Relaxed structures: Pnma SrNbO3(010) on Pm-3m BaMoO3(100)

1 cell of SrNbO3(010) on 2 of BaMoO3(100), with [001] along [011]; the film is strained by +0.4% and +0.3% in the plane and −0.1% along its normal. The learned potential PET-MAD placed the film on the substrate, for up to three pairs of terminations. DFT then relaxed up to 6 Å on each side of the interface, with the rest of the substrate held and the rest of the film rigid, and the same atoms of each slab alone.

The interface (6 Ba, 6 Mo, 6 Nb, 36 O and 6 Sr atoms), relaxed in r2SCAN+rVV10:
60
Lattice="4.0299 4.0299 0 -4.0299 4.0299 0 0 0 35.84" pbc="T T F"
O -2.015 6.041 6.884
O 2.015 6.041 6.884
Ba -4.028 4.027 6.965
Ba 0.002 4.027 6.965
O 0.001 2.013 8.877
O -2.012 4.027 8.876
O 2.018 4.027 8.876
Mo -2.015 6.042 8.893
O 0.001 6.043 8.877
Mo 2.015 6.042 8.893
O -2.013 2.016 10.929
O 2.017 2.016 10.929
Ba -0.003 4.026 10.932
Ba 4.027 4.026 10.932
O 0.001 2.014 12.93
O -2.015 4.029 12.929
O 2.016 4.029 12.922
Mo -2.014 6.045 12.915
O 0.001 6.043 12.921
Mo 2.014 6.043 12.915
Ba 0.003 4.03 14.926
O 2.004 6.034 14.927
O -2.004 6.054 14.927
Ba -0.001 8.057 14.926
Mo -2.006 2.02 16.949
Mo -2.021 6.036 16.949
O 0.002 2.014 16.976
O -2.015 4.028 16.978
O 2.016 4.027 17.031
O 0.002 6.043 17.033
Sr -0.002 4.037 18.779
Sr 4.023 4.031 18.779
O -1.947 2.062 18.968
O -2.066 5.981 18.969
O 1.793 4.025 20.872
Nb -2.005 6.042 20.909
Nb 2.017 6.035 20.909
O 0.004 6.268 20.864
O -1.793 4.026 21.047
O 0.004 1.794 21.055
O 2.125 2.132 22.938
Sr 0.045 3.984 22.932
O 1.888 5.945 22.938
Sr 0.043 8.012 22.932
O 0.005 1.822 24.825
O -1.82 4.026 24.838
Nb -2.005 6.043 24.954
Nb 2.016 6.035 24.953
O 1.826 4.025 25.053
O 0.005 6.237 25.063
O -1.923 2.086 26.956
O -2.095 5.958 26.957
Sr 3.999 4.044 27.079
Sr -0.016 4.056 27.079
Nb -2.016 2.043 28.891
Nb 1.989 2.02 28.89
O 2.006 4.039 28.86
O -0.009 6.054 28.854
O -0.009 2.032 28.965
O -2.031 4.04 28.96

The slab of Pm-3m BaMoO3(100) alone (6 Ba, 6 Mo and 18 O atoms), relaxed in r2SCAN+rVV10:
30
Lattice="4.0299 4.0299 0 -4.0299 4.0299 0 0 0 24" pbc="T T F"
Ba -4.028 4.027 7.043
Ba 0.002 4.027 7.043
O -2.015 6.041 6.961
O 2.015 6.041 6.961
O 0.001 2.013 8.954
O -2.012 4.027 8.953
O 2.018 4.027 8.953
Mo -2.015 6.042 8.971
O 0.001 6.043 8.954
Mo 2.015 6.042 8.971
O -2.013 2.016 11.006
O 2.017 2.016 11.006
Ba -0.003 4.026 11.009
Ba 4.027 4.026 11.009
Mo -2.015 2.014 12.977
O 0 2.014 12.989
Mo 2.015 2.014 12.977
O -2.015 4.03 12.989
O 2.015 4.03 12.989
O 0 6.044 12.989
O -2.015 2.015 14.978
O 2.015 2.015 14.978
Ba 0 0 15.058
Ba 0 4.03 15.058
Mo -2.015 2.015 16.925
Mo 2.015 2.015 16.925
O 0 2.014 17.002
O -2.014 4.03 17.002
O 2.016 4.03 17.002
O 0 6.045 17.002

The strained slab of Pnma SrNbO3(010) alone (6 Nb, 18 O and 6 Sr atoms), relaxed in r2SCAN+rVV10:
30
Lattice="4.0299 4.0299 0 -4.0299 4.0299 0 0 0 23.04" pbc="T T F"
O -1.759 2.155 6.529
O -2.155 5.794 6.529
Sr -0.039 0.163 6.626
Sr -0.16 4.073 6.626
O 1.771 4.035 8.329
O -0.003 6.292 8.325
Nb 2.007 2.031 8.467
Nb 2.001 6.056 8.467
O -0.002 1.786 8.677
O -1.783 4.035 8.673
O 2.151 2.167 10.49
Sr -3.969 3.98 10.547
Sr 0.051 3.97 10.547
O 1.859 5.92 10.49
O 0.009 1.82 12.388
O -1.815 4.024 12.401
Nb -2 6.041 12.516
Nb 2.021 6.034 12.516
O 1.831 4.024 12.615
O 0.01 6.235 12.626
O -1.918 2.084 14.519
O -2.091 5.956 14.52
Sr 4.004 4.042 14.642
Sr -0.012 4.055 14.642
O 2.011 4.037 16.422
O -0.004 6.053 16.417
Nb -2.011 2.041 16.453
O -0.005 2.03 16.528
Nb 1.994 2.018 16.453
O -2.026 4.038 16.523

The interface (6 Ba, 6 Mo, 6 Nb, 36 O and 6 Sr atoms), relaxed in r2SCAN+rVV10:
60
Lattice="4.0299 4.0299 0 -4.0299 4.0299 0 0 0 35.84" pbc="T T F"
Ba -4.028 4.027 6.939
Ba 0.002 4.027 6.939
O -2.015 6.041 6.858
O 2.015 6.041 6.858
O -2.012 4.027 8.85
O 2.018 4.027 8.85
O 0.001 2.013 8.851
Mo -2.015 6.042 8.867
O 0.001 6.043 8.851
Mo 2.015 6.042 8.867
O -2.013 2.016 10.903
O 2.017 2.016 10.903
Ba -0.003 4.026 10.906
Ba 4.027 4.026 10.906
O 0 2.015 12.875
O -2.015 4.027 12.881
O 2.015 4.027 12.882
Mo -2.015 6.043 12.879
O 0 6.045 12.873
Mo 2.015 6.043 12.877
Ba 0 0.019 14.944
Ba -0.001 4.049 14.941
O -2.014 6.023 14.871
O 2.013 6.024 14.865
Mo -2.016 2.046 16.937
Mo 2.014 2.049 16.946
O -0.002 2.081 16.88
O -2.007 4.064 16.866
O 2.008 4.059 16.863
O 0.001 6.109 16.889
Nb -2.021 4.426 18.873
Nb 2.023 4.434 18.873
O -0.002 0.35 19.081
O -2.01 2.393 19.059
O 2.008 2.39 19.113
O 0.002 4.393 19.178
Sr -0.006 2.393 20.791
Sr 0.007 6.439 20.786
O -2.105 4.366 21
O 2.109 4.537 21.001
O 1.861 2.424 22.89
O -0.001 4.589 22.88
Nb -2.004 4.44 22.955
Nb 2.008 4.425 22.953
O -0.002 0.264 23.134
O -1.874 2.424 23.132
Sr 0.046 2.362 24.921
Sr 0.057 6.406 24.921
O 1.831 4.315 24.98
O -1.882 4.613 24.98
O -0.009 0.25 26.789
O -1.851 2.434 26.799
Nb 1.992 4.448 26.994
Nb -2.023 4.462 26.996
O 1.829 2.436 27.141
O -0.009 4.628 27.152
Sr -0.173 2.457 28.802
Sr -0.042 6.63 28.802
O -2.171 4.181 28.971
O 2.278 4.582 28.971

The strained slab of Pnma SrNbO3(010) alone (6 Nb, 18 O and 6 Sr atoms), relaxed in r2SCAN+rVV10:
30
Lattice="4.0299 4.0299 0 -4.0299 4.0299 0 0 0 23.04" pbc="T T F"
O -0.012 0.41 6.485
O -2.028 2.424 6.491
O 2 2.423 6.623
Nb -2.043 4.427 6.593
O -0.012 4.442 6.627
Nb 2.014 4.453 6.593
Sr -0.015 2.436 8.36
Sr -0.025 6.455 8.36
O -2.118 4.329 8.515
O 2.117 4.521 8.515
O 1.827 2.413 10.401
O -0.004 4.612 10.392
Nb -2.011 4.431 10.52
Nb 2.008 4.421 10.52
O -1.845 2.413 10.647
O -0.005 0.225 10.655
Sr 0.044 2.349 12.48
O 1.829 4.302 12.538
O -1.883 4.6 12.538
Sr 0.056 6.393 12.48
O -0.011 0.237 14.348
O -1.852 2.421 14.358
Nb -2.025 4.449 14.554
Nb 1.991 4.435 14.552
O 1.827 2.423 14.7
O -0.011 4.615 14.71
Sr -0.175 2.444 16.36
Sr -0.043 6.617 16.361
O -2.172 4.167 16.53
O 2.276 4.569 16.529

The interface (6 Ba, 6 Mo, 6 Nb, 36 O and 6 Sr atoms), relaxed in r2SCAN+rVV10:
60
Lattice="4.0299 4.0299 0 -4.0299 4.0299 0 0 0 35.84" pbc="T T F"
O 0 2.014 6.838
O -2.013 4.027 6.836
O 2.017 4.027 6.836
O 0 6.044 6.838
Mo -2.014 2.017 6.923
Mo 2.016 2.017 6.923
Ba -0.002 4.029 8.791
Ba 4.028 4.029 8.791
O -2.013 2.012 8.856
O -2.013 6.042 8.856
Mo -2.015 2.015 10.885
O 0.001 2.014 10.873
Mo 2.015 2.015 10.885
O -2.012 4.029 10.872
O 2.018 4.029 10.872
O 0.001 6.044 10.873
O -2.012 2.017 12.858
O 2.013 2.012 12.858
Ba -4.028 4.031 12.866
Ba 0 4.029 12.866
O 0.001 2.015 14.907
O -2.014 4.03 14.906
O 2.016 4.03 14.891
Mo -2.011 6.047 14.879
O 0.001 6.044 14.89
Mo 2.013 6.042 14.879
Ba 0.003 0.003 16.822
Ba -0.002 4.027 16.822
O 1.992 6.022 16.961
O -1.99 6.067 16.961
Nb -2.009 2.021 18.96
O 0.001 2.02 18.969
Nb 2.01 2.01 18.96
O -2.019 4.029 18.974
O 2.02 4.029 19.083
O 0.002 6.041 19.087
Sr -0.004 0.014 20.934
Sr -0.012 4.034 20.936
O -1.912 2.095 20.974
O -2.1 5.949 20.974
O 1.843 4.024 22.882
O 0.007 6.218 22.875
Nb -1.999 6.044 22.991
Nb 2.016 6.03 22.991
O 0.007 1.836 23.119
O -1.835 4.024 23.112
O 2.158 2.182 25.019
Sr -3.963 3.974 24.96
Sr 0.056 3.961 24.96
O 1.841 5.914 25.018
O 0.001 1.849 26.828
O -1.841 4.033 26.838
Nb 2.017 2.031 27.034
Nb 2.002 6.047 27.032
O 1.839 4.035 27.18
O 0.001 6.227 27.191
Sr -0.032 0.169 28.841
Sr -0.164 4.056 28.84
O -1.743 2.151 29.009
O -2.161 5.779 29.01
